Relaxed structures: amorphous Ni64Zr19Ti17

A learned potential made each cell by melting and quenching, and DFT then relaxed it at 0 K.

A cell of the glass, with its volume free (64 Ni, 17 Ti and 19 Zr atoms), relaxed in r2SCAN:
100
Lattice="11.096 0 0 0 11.096 0 0 0 11.096" pbc="T T T"
Ti 0.023 9.258 0.528
Ni 10.766 0.707 0.563
Zr 7.549 6.055 0.61
Ni 3.775 9.801 0.631
Ni 9.447 4.166 0.699
Ni 6.18 10.502 0.784
Ni 0.435 2.995 0.856
Zr 6.853 2.978 0.853
Ni 0.938 5.318 0.868
Ni 4.83 5.782 1.268
Zr 2.588 7.566 1.421
Ni 2.806 1.848 1.469
Ni 8.586 8.804 1.613
Ni 9.196 2.016 1.788
Ti 10.3 6.606 1.767
Ti 2.746 4.256 1.959
Ni 1.748 10.514 1.95
Ni 4.798 2.692 2.395
Zr 5.829 8.254 2.365
Ni 10.232 10.691 2.512
Ti 0.651 1.627 2.745
Zr 4.37 11.009 2.742
Ni 10.909 4.337 2.796
Ni 8.484 4.433 2.779
Ni 8.132 6.824 2.917
Ni 0.577 8.498 2.853
Zr 7.593 0.074 3.142
Ni 7.008 2.595 3.496
Ni 3.832 6.137 3.527
Ni 3.065 8.684 3.607
Zr 6.236 5.201 3.678
Ti 9.488 8.801 3.79
Ni 2.77 1.405 3.888
Ti 9.434 2.516 4.061
Ni 1.561 3.502 4.144
Zr 1.359 6.299 4.198
Ti 3.866 3.589 4.586
Zr 1.251 10.413 4.573
Ni 5.205 1.324 4.67
Ni 7.317 8.115 4.694
Ni 9.865 0.254 4.77
Ti 9.3 6.031 4.839
Ni 6.061 10.169 5.073
Ni 10.726 4.17 5.301
Ni 0.655 1.688 5.447
Zr 4.715 7.841 5.428
Ni 3.716 10.493 5.409
Ni 7.609 1.367 5.569
Ni 6.122 3.302 5.615
Ni 10.854 8.569 5.627
Ni 8.3 3.918 5.653
Ni 4.785 5.334 5.962
Ni 2.995 1.603 6.189
Ni 7.115 6.2 6.179
Ni 2.135 8.514 6.194
Zr 8.428 10.059 6.348
Ni 0.319 6.424 6.511
Ni 2.762 6.172 6.634
Ti 9.773 1.933 6.777
Ni 9.008 7.486 6.811
Zr 1.58 3.817 6.861
Ni 10.876 10.805 6.986
Ni 4.304 3.276 7.076
Ni 6.745 8.453 7.116
Zr 5.465 0.97 7.334
Ni 4.554 9.359 7.458
Ti 6.453 4.56 7.674
Zr 9.656 4.934 7.725
Zr 2.274 10.761 7.672
Ni 7.753 2.572 7.924
Ni 5.158 6.851 8.042
Ni 0.707 1.849 8.261
Zr 11 8.274 8.337
Ni 8.713 0.376 8.419
Ti 2.877 7.759 8.467
Ti 3.78 4.858 8.661
Ni 1.32 5.763 8.66
Ni 3.243 2.142 8.854
Ti 7.569 6.95 8.851
Ni 8.68 9.13 8.894
Ti 6.37 9.907 9.129
Ni 5.585 3.005 9.273
Ni 10.865 10.72 9.41
Ni 4.027 10.509 9.489
Ni 7.874 4.342 9.732
Ni 7.012 1.223 9.821
Zr 9.774 2.393 9.894
Ti 1.506 3.735 10
Ni 5.607 5.352 10.131
Ni 10.243 5.474 10.086
Ni 2.043 9.224 10.159
Ti 4.912 7.773 10.506
Zr 1.827 0.726 10.602
Ni 0.815 7.15 10.551
Ni 2.997 5.855 10.65
Ni 9.504 7.697 10.678
Ti 4.765 1.174 10.827
Ni 7.192 8.44 10.806
Ni 3.972 3.544 11.025
Zr 8.598 10.752 11.09

A cell of the glass, with its volume free (64 Ni, 17 Ti and 19 Zr atoms), relaxed in r2SCAN:
100
Lattice="11.0789 0 0 0 11.0789 0 0 0 11.0789" pbc="T T T"
Ni 5.22 8.647 0.053
Ni 9.18 10.333 0.076
Ni 10.923 1.788 0.164
Ni 8.536 6.221 0.201
Ni 9.527 4.007 0.332
Zr 2.758 1.527 0.435
Ni 6.171 1.86 0.41
Ni 1.646 6.388 0.643
Zr 8.538 1.685 0.723
Ni 4.764 11.014 0.747
Zr 2.46 8.88 0.756
Ni 6.955 10.181 1.109
Ni 2.692 4.044 1.425
Ti 7.086 4.417 1.416
Zr 4.325 6.118 1.373
Ti 10.443 5.879 1.471
Ni 6.47 7.646 1.779
Zr 0.15 10.812 1.927
Ni 0.288 3.228 2.041
Ni 4.901 3.187 2.013
Zr 8.891 8.428 2.112
Ni 0.479 8.041 2.298
Ti 4.747 9.318 2.648
Ni 8.599 11.064 2.601
Ni 3.576 0.568 2.819
Ti 6.05 0.796 2.766
Ni 9.332 4.154 2.803
Ni 7.917 6.103 2.807
Ni 7.471 2.534 3.14
Ni 3.02 7.44 3.118
Ni 2.263 9.738 3.212
Zr 1.388 5.476 3.435
Ni 3.811 4.725 3.64
Ni 6.882 9.477 3.559
Zr 2.113 2.471 3.658
Ni 6.118 4.318 3.813
Ni 10.148 6.503 3.859
Zr 9.818 1.896 3.995
Ni 9.98 9.674 4.104
Ni 4.658 2.371 4.228
Zr 5.627 6.859 4.292
Ni 0.746 0.205 4.473
Ni 8.158 7.797 4.684
Ni 10.941 4.042 4.847
Ni 7.938 0.066 4.865
Zr 0.924 8.312 4.922
Ni 5.173 10.983 4.901
Zr 8.262 4.853 5.099
Ni 3.76 8.74 5.052
Ni 2.999 6.37 5.34
Ti 2.868 0.045 5.375
Ni 2.313 4.029 5.826
Zr 6.645 2.002 5.873
Ni 10.064 0.221 6.021
Ti 4.717 4.434 5.99
Ni 9.692 6.758 6.195
Zr 6.583 9.281 6.306
Ni 3.845 1.992 6.43
Ti 9.391 9.106 6.447
Ni 7.012 6.625 6.606
Zr 0.757 2.117 6.656
Ni 9.082 2.268 6.684
Ti 0.828 5.914 6.757
Ni 1.008 10.2 6.769
Ni 4.701 7.198 6.868
Ni 10.016 4.492 7.053
Ni 2.34 7.836 7.125
Ti 4.046 9.557 7.34
Ni 7.966 0.159 7.375
Ni 7.581 4.179 7.488
Ni 5.359 0.423 7.591
Ni 3.157 5.551 7.725
Ni 10.919 8.083 7.923
Ni 2.726 0.545 8.135
Ni 5.545 3.115 8.077
Ti 3.151 3.092 8.43
Ni 1.075 4.303 8.444
Ti 5.662 5.511 8.494
Zr 8.545 6.504 8.612
Ni 8.577 9.172 8.737
Zr 10.177 0.063 8.752
Ni 6.085 8.182 8.759
Ti 1.684 9.354 8.891
Ni 7.33 1.861 9.014
Zr 9.619 3.172 9.053
Ni 1.48 6.812 9.237
Ni 1.071 1.905 9.257
Ti 3.805 7.444 9.45
Ni 4.751 1.469 9.64
Ti 6.821 10.644 9.702
Ti 3.97 10.288 9.826
Ni 10.588 5.647 9.879
Ni 7.279 4.158 10.063
Ni 3.094 5.093 10.119
Zr 10.567 8.241 10.545
Ni 0.978 10.825 10.604
Ti 4.914 3.716 10.7
Ni 6.199 6.382 10.658
Ni 7.652 8.335 10.722
Ti 0.999 3.971 10.842

A cell of the glass, with its volume free (64 Ni, 17 Ti and 19 Zr atoms), relaxed in r2SCAN:
100
Lattice="11.0823 0 0 0 11.0823 0 0 0 11.0823" pbc="T T T"
Ni 1.827 1.013 0.182
Zr 7.056 7.758 0.32
Ni 4.838 9.556 0.263
Ni 7.059 10.394 0.361
Ni 5.476 1.167 0.46
Zr 6.212 3.573 0.592
Ni 9.712 7.52 0.652
Zr 2.561 4.858 0.788
Ni 5.075 5.852 0.839
Ni 10.99 5.15 0.954
Ni 1.207 7.456 0.953
Ni 9.563 3.022 1.083
Ti 3.603 7.657 1.205
Ni 9.127 9.866 1.377
Ti 7.853 1.192 1.666
Ni 1.072 3.054 1.716
Zr 2.41 10.175 1.826
Ni 8.661 5.605 1.904
Ti 3.537 2.013 1.954
Zr 10.858 0.82 2.051
Ni 0.028 9.177 2.366
Ti 5.273 10.666 2.355
Ni 5.644 8.259 2.587
Ni 7.772 3.581 2.726
Ni 4.608 4.046 2.707
Ni 8.292 7.889 2.806
Ni 5.946 1.951 2.867
Ni 1.423 5.645 2.877
Ti 10.53 6.908 2.904
Ni 7.384 10.086 3.004
Zr 6.42 5.872 3.185
Ni 3.809 6.274 3.183
Ni 1.925 7.941 3.285
Zr 10.339 3.855 3.427
Ni 1.839 1.65 3.654
Ni 8.554 1.51 3.98
Ni 3.66 0.11 4.062
Ti 9.528 10.091 4.202
Ni 1.17 10.353 4.209
Ti 2.408 4.022 4.267
Ni 8.794 5.691 4.337
Ni 4.208 2.343 4.432
Ti 3.925 8.708 4.355
Ti 6.915 8.324 4.821
Ti 6.748 3.351 4.855
Ni 4.671 4.698 5.103
Ni 0.204 5.708 5.107
Ni 9.374 7.942 5.064
Zr 6.233 0.296 5.153
Zr 10.947 1.384 5.242
Ni 2.574 6.373 5.228
Ni 5.015 6.931 5.622
Zr 0.828 8.219 5.645
Ni 8.958 3.712 5.896
Ni 7.051 5.626 5.909
Ni 2.329 2.251 6.019
Ni 8.763 0.632 6.304
Zr 2.75 10.814 6.537
Ni 5.365 9.312 6.556
Ni 10.95 10.3 6.572
Ti 4.692 2.694 6.738
Zr 9.422 6.316 6.889
Ni 7.093 2.05 6.998
Zr 0.453 3.834 6.954
Ni 2.963 4.582 6.993
Zr 8.293 9.537 7.25
Ni 5.305 5.065 7.369
Ni 1.157 6.303 7.475
Ti 3.382 7.232 7.477
Ni 0.665 1.298 7.649
Ni 5.267 0.389 7.72
Ni 9.467 2.285 7.861
Zr 6.368 7.326 7.945
Ti 7.529 4.152 8.017
Ni 10.401 8.492 8.221
Ni 1.602 8.793 8.154
Ti 2.648 2.346 8.52
Ni 3.944 9.41 8.482
Ni 10.011 0.012 8.618
Ni 9.889 4.571 8.772
Ni 5.513 2.679 9.065
Ni 1.818 10.966 9.085
Ni 6.175 9.534 9.241
Zr 7.356 0.712 9.288
Ni 1.646 4.493 9.252
Ni 8.597 7.054 9.267
Ti 4.139 4.898 9.377
Ni 6.503 5.512 9.843
Zr 0.103 6.646 9.812
Ti 4.006 0.255 9.942
Ni 2.57 6.722 9.88
Ni 8.72 9.352 9.938
Ni 8.331 2.888 10.049
Ni 4.799 7.47 9.968
Zr 0.011 2.51 10.115
Ni 2.628 9.017 10.451
Ni 3.637 2.744 10.684
Zr 0.103 9.724 10.654
Ti 8.79 5.111 10.8
Ni 9.362 0.658 10.927

A cell of the glass, with its volume free (64 Ni, 17 Ti and 19 Zr atoms), relaxed in r2SCAN:
100
Lattice="11.0834 0 0 0 11.0834 0 0 0 11.0834" pbc="T T T"
Ti 4.86 3.197 0.034
Zr 5.018 7.939 0.047
Ni 1.158 4.65 0.055
Ni 2.765 9.107 0.431
Ni 7.221 3.448 0.477
Ni 7.626 7.559 0.577
Ni 9.947 0.998 0.724
Ti 9.696 3.453 0.692
Ti 1.355 0.052 0.864
Ni 3.282 1.565 1.048
Ni 0.868 2.413 0.952
Zr 10.456 6.385 1.002
Zr 9.231 9.529 1.141
Ni 6.605 10.233 1.22
Ni 5.749 1.453 1.457
Ni 2.869 3.816 1.568
Ni 2.087 6.285 1.66
Ti 7.711 5.452 1.813
Zr 4.715 5.601 2.243
Ti 1.151 8.555 2.177
Ti 3.992 10.551 2.367
Ni 3.655 8.041 2.505
Zr 8.025 1.482 2.602
Ni 10.853 11.071 2.726
Ni 10.477 2.325 2.873
Ni 6.523 3.569 2.888
Ti 0.852 4.236 2.872
Ni 8.981 7.471 2.883
Ni 1.866 1.647 2.956
Zr 6.365 8.351 3.009
Ni 9.506 4.608 3.127
Ti 4.224 2.615 3.245
Ni 8.263 10.099 3.352
Ni 0.372 6.593 3.635
Ni 5.919 11.062 3.643
Ni 1.882 10.234 3.753
Ni 2.797 5.364 3.961
Ni 7.055 5.84 4.068
Zr 10.479 9.318 4.483
Ni 4.783 6.958 4.609
Ni 4.064 9.434 4.585
Ni 3.429 0.795 4.683
Ni 9.697 0.982 4.689
Ni 5.165 4.465 4.72
Ti 2.382 7.625 4.685
Ni 2.302 3.221 4.915
Ni 5.914 1.979 4.977
Ni 10.677 3.34 5.019
Ni 8.063 8.247 5.008
Ti 0.934 1.137 5.176
Zr 9.421 6.199 5.252
Zr 7.791 3.582 5.477
Ni 6.037 8.973 5.748
Zr 7.768 11.008 5.699
Ti 1.026 5.224 6.025
Ni 0.289 7.748 6.117
Ti 5.003 0.057 6.274
Ti 6.493 6.54 6.421
Ti 3.784 5.366 6.53
Ni 4.144 7.952 6.71
Zr 2.126 9.812 6.69
Ni 5.352 3.43 6.817
Ni 10.483 10.475 6.761
Ti 3.286 2.242 6.862
Ni 9.96 4.39 7.016
Ni 1.036 3.101 7.196
Zr 9.821 1.845 7.324
Ni 2.157 7.107 7.393
Ni 7.146 1.934 7.528
Zr 8.867 8.404 7.594
Ni 1.188 0.799 7.896
Ni 8.498 5.859 7.946
Ni 10.897 6.497 8.046
Ni 8.306 10.845 8.145
Ni 3.58 0.219 8.244
Ti 5.744 8.793 8.245
Ni 0.432 8.718 8.382
Ni 1.921 4.969 8.51
Ni 6.079 11.072 8.463
Ni 3.981 4.061 8.768
Zr 6.487 4.497 8.771
Ni 4.425 6.518 8.758
Ni 5.115 2.044 8.915
Ni 3.454 8.819 8.987
Ni 8.659 3.329 9.254
Ti 10.704 4.605 9.328
Ni 7.027 7.141 9.306
Zr 10.395 10.669 9.483
Zr 2.248 2.387 9.738
Ni 1.865 10.404 9.691
Ni 10.781 2.134 9.83
Zr 1.851 7.025 10.007
Ni 9.453 7.669 9.958
Ni 7.414 9.513 10.045
Zr 7.623 1.196 10.354
Ni 8.474 5.44 10.536
Zr 4.566 11.005 10.57
Ni 3.544 5.277 10.839
Ni 5.999 5.594 11.031
Ni 0.337 8.817 10.967

A cell of the glass, with its volume free (64 Ni, 17 Ti and 19 Zr atoms), relaxed in r2SCAN:
100
Lattice="11.1055 0 0 0 11.1055 0 0 0 11.1055" pbc="T T T"
Zr 3.728 4.309 0.072
Ni 10.267 1.982 0.297
Ni 2.778 8.926 0.348
Ni 8.73 8.557 0.567
Ni 1.284 0.094 0.706
Ni 4.008 6.882 0.699
Ti 6.006 0.583 0.764
Zr 6.083 8.45 0.82
Ni 0.447 8.759 0.753
Zr 10.245 6.374 0.855
Ni 1.638 2.454 0.975
Ni 6.029 5.543 1.099
Ni 1.579 5.072 1.24
Ni 4.082 1.977 1.551
Ni 8.008 10.647 1.634
Ti 3.604 10.52 1.729
Ni 8.262 2.027 2.042
Ti 5.979 3.41 2.169
Zr 10.576 3.541 2.33
Ni 8.094 6.917 2.295
Ni 10.397 0.634 2.414
Ni 8.114 4.595 2.354
Zr 1.991 7.442 2.5
Ni 3.986 5.52 2.66
Ni 1.217 9.959 2.675
Zr 9.868 8.992 2.838
Ni 5.727 10.3 2.753
Ni 2.227 0.996 3.009
Ti 2.777 3.432 3.064
Ni 4.664 8.078 3.258
Ni 10.295 6.223 3.484
Ni 1.327 5.191 3.58
Ti 6.195 6.085 3.56
Ni 7.266 8.771 3.618
Ti 7.996 0.256 3.961
Zr 4.851 1.34 4.092
Ni 9.457 2.213 4.296
Ni 0.701 2.521 4.287
Ni 7.067 2.751 4.251
Ni 4.828 4.031 4.565
Zr 3.097 9.709 4.561
Ni 8.402 4.679 4.664
Ni 0.642 8.596 4.66
Zr 0.161 0.086 4.836
Ti 8.57 7.113 5.002
Ni 5.658 9.94 5.046
Ti 10.612 4.448 5.312
Zr 3.491 6.275 5.301
Ni 9.285 9.41 5.3
Ni 5.923 7.627 5.367
Ni 2.466 1.396 5.482
Ni 2.044 3.996 5.52
Ni 0.88 6.468 5.489
Ni 6.832 0.711 6.018
Ni 4.393 0.438 6.416
Ni 9.251 0.458 6.428
Ti 8.424 2.664 6.429
Ni 5.811 2.666 6.468
Zr 6.479 5.048 6.565
Ni 1.944 9.909 6.682
Ti 7.365 9.622 6.767
Ni 9.345 5.898 6.895
Ti 3.639 3.197 6.959
Ti 0.728 2.366 7.111
Zr 10.803 8.202 7.133
Ni 7.347 7.294 7.316
Ni 4.889 7.094 7.433
Ni 2.406 7.641 7.486
Ti 4.28 9.416 7.467
Ni 0.23 0.164 7.565
Zr 1.111 5.287 7.652
Ni 2.668 0.823 8.022
Ni 9.89 3.882 8.03
Ni 7.764 0.526 8.303
Ni 9.492 10.037 8.378
Ni 3.452 5.545 8.531
Ni 7.386 2.944 8.615
Zr 5.45 1.089 8.726
Ni 5.184 3.912 8.751
Ni 7.915 5.331 8.754
Ti 9.672 1.712 8.872
Ni 6.086 8.746 8.881
Ni 2.624 3.116 9.04
Ni 10.13 5.915 9.348
Ti 8.372 8.004 9.306
Zr 1.641 9.85 9.336
Ni 3.876 7.945 9.509
Ti 5.798 6.194 9.579
Ni 0.893 1.318 9.695
Ni 10.644 8.275 9.781
Ni 7.273 10.196 10.229
Zr 0.432 3.851 10.266
Zr 1.742 6.8 10.271
Ni 4.565 10.177 10.253
Ti 3.216 1.157 10.569
Ni 7.958 1.391 10.7
Ni 5.746 2.773 10.838
Zr 8.185 3.898 10.922
Zr 9.926 10.611 10.862
Ni 7.827 6.428 11.006

A cell of the glass, with its volume free (64 Ni, 17 Ti and 19 Zr atoms), relaxed in r2SCAN:
100
Lattice="11.0933 0 0 0 11.0933 0 0 0 11.0933" pbc="T T T"
Ti 7.029 10.426 0.036
Ni 1.267 7.474 0.132
Zr 6.979 7.618 0.087
Ni 9.15 8.979 0.09
Ni 9.506 0.266 0.188
Ni 0.152 4.731 0.322
Ni 3.927 7.212 0.532
Ti 2.843 9.451 0.487
Ti 9.849 2.82 0.943
Ni 4.465 2.465 1.02
Zr 5.089 4.982 1.053
Ni 2.842 0.56 1.5
Ni 0.306 1.059 1.494
Ni 5.145 9.138 1.497
Ti 8.318 5.258 1.626
Zr 1.94 3.054 1.722
Ni 6.873 3.123 1.748
Ni 2.335 5.663 1.716
Zr 10.989 9.64 1.828
Ti 11.039 6.551 1.866
Ni 8.906 7.528 2.19
Ni 7.604 9.544 2.242
Zr 5.539 0.481 2.32
Ni 6.236 7.054 2.411
Zr 8.689 0.825 2.557
Ni 1.857 8.005 2.558
Ni 10.79 4.324 2.694
Ti 3.921 7.027 3.163
Ni 8.62 3.454 3.277
Ni 3.902 4.112 3.253
Ni 3.418 9.807 3.27
Ni 3.774 1.754 3.432
Ni 10.813 2.117 3.53
Ti 1.568 0.488 3.606
Ti 5.85 9.058 3.9
Ni 6.287 2.332 3.975
Ni 11.062 7.502 3.976
Zr 6.334 4.92 4.117
Zr 1.651 5.048 4.327
Ni 7.428 7.232 4.386
Zr 9.123 9.111 4.448
Ni 7.252 11.012 4.447
Zr 9.447 5.587 4.585
Ni 0.905 9.536 4.639
Ni 10.079 0.216 4.875
Ni 2.083 2.51 4.928
Ni 1.98 7.444 5.137
Ni 3.996 5.74 5.225
Ti 4.213 0.092 5.258
Ti 8.513 2.141 5.266
Ni 10.85 3.484 5.358
Ni 3.985 8.551 5.39
Ti 4.34 3.136 5.619
Ni 1.076 0.647 5.975
Ni 6.193 1.16 6.171
Ni 6.825 3.438 6.248
Ni 6.086 9.718 6.251
Ni 7.659 5.66 6.378
Ti 5.791 7.259 6.366
Ni 8.101 8.078 6.59
Ni 0.803 5.303 6.8
Zr 10.696 7.54 6.76
Ni 10.17 1.519 6.923
Ti 8.254 10.685 6.913
Zr 2.137 9.625 7.015
Ni 3.228 1.33 7.115
Ni 10.635 10.163 7.079
Ni 5.262 5.064 7.217
Ti 1.154 2.881 7.347
Ti 2.935 6.568 7.251
Zr 9.405 4.108 7.481
Ni 3.203 4.032 7.805
Ni 4.434 8.706 7.821
Ni 5.281 2.564 7.943
Ni 7.836 1.822 7.969
Zr 5.526 0.006 8.432
Ni 1.088 0.679 8.41
Ni 7.049 4.162 8.488
Ni 6.778 8.757 8.533
Ni 7.701 6.502 8.587
Ni 9.113 8.557 8.671
Ni 0.924 6.913 8.77
Ni 0.264 4.571 9.006
Ti 5.184 6.579 9.191
Ti 9.982 1.457 9.279
Ni 3.04 10.434 9.282
Ni 8.377 10.716 9.289
Ni 2.903 7.925 9.43
Zr 0.256 9.459 9.628
Ni 4.861 4.125 9.69
Zr 3.23 1.966 9.762
Ni 9.191 3.866 10.049
Zr 9.792 6.519 10.129
Ni 4.95 9.008 10.148
Zr 2.495 5.271 10.168
Ni 0.754 2.675 10.297
Zr 6.803 2.316 10.458
Ni 7.158 5.112 10.59
Ni 1.304 0.314 10.745
Ni 4.736 0.206 10.997
